Relaxed point defects in ZrNbAl6 (P4/mmm)

Each is one defect in a periodic cell, named by the atoms that it adds and removes. Nearby atoms may have rearranged, and its site needn't be the most stable one. Unless it was free, the lattice is the bulk crystal's, which may come from another functional.

One interstitial S atom (Al48Nb8SZr8), relaxed in r2SCAN with the lattice free:
65
Lattice="-7.7942 -7.7942 0 7.7942 0 -8.8558 15.5884 -15.5883 -17.7116" pbc="T T T"
Al 15.579 -21.434 -24.372
Al 17.539 -19.474 -24.372
Nb 13.648 -21.434 -22.178
Al 15.586 -19.481 -22.234
Nb 17.539 -17.542 -22.178
Al 11.704 -19.475 -22.119
Al 15.58 -15.599 -22.119
Al 11.694 -21.434 -20.007
Al 13.645 -19.479 -20.003
Al 11.7 -17.535 -20.003
Al 15.585 -17.539 -20.003
Al 13.64 -15.594 -20.003
Al 17.539 -15.589 -20.007
Al 15.59 -13.64 -20.007
Al 17.539 -11.691 -20.007
Zr 11.701 -19.478 -17.759
Al 9.745 -17.544 -17.812
Al 13.642 -17.537 -17.795
Zr 15.583 -15.596 -17.759
Al 13.649 -13.64 -17.812
Zr 15.583 -11.684 -17.759
Al 9.745 -21.434 -17.742
Zr 11.6 -15.494 -17.724
Al 9.745 -13.64 -16.306
Al 5.87 -19.441 -15.499
Al 7.752 -17.559 -15.499
Al 11.739 -9.721 -15.499
Al 13.62 -7.839 -15.499
Al 9.745 -15.859 -15.358
Al 7.526 -13.64 -15.358
Al 11.965 -13.64 -15.358
Al 9.745 -11.42 -15.358
Al 11.698 -7.799 -13.378
Nb 5.848 -17.537 -13.304
Nb 5.843 -13.64 -13.322
Nb 9.745 -13.64 -13.345
Al 7.786 -11.681 -13.264
Nb 9.745 -9.737 -13.322
Al 3.957 -13.64 -11.299
Al 9.745 -7.852 -11.299
Al 7.739 -5.846 -11.299
Al 9.745 -3.839 -11.299
Al 5.846 -11.685 -11.147
Al 3.905 -9.745 -11.147
Al 7.791 -9.74 -11.147
Al 5.85 -7.8 -11.147
S 1.951 -13.64 -9.658
Al 1.951 -9.736 -8.956
Al 5.841 -5.846 -8.956
Zr 0.096 -15.494 -8.868
Zr 0.096 -11.785 -8.868
Zr 3.806 -11.785 -8.868
Al 5.848 -9.743 -8.939
Zr 3.907 -7.801 -8.903
Al 1.951 -7.806 -6.66
Al 3.911 -5.846 -6.66
Al -0.042 -9.721 -6.643
Al -1.924 -7.839 -6.643
Al 5.826 -3.852 -6.643
Al 3.944 -1.971 -6.643
Al -0.002 -7.799 -4.522
Nb 1.951 -5.846 -4.512
Al 3.904 -3.893 -4.522
Nb -1.946 -9.743 -4.448
Al -3.884 -7.805 -4.408
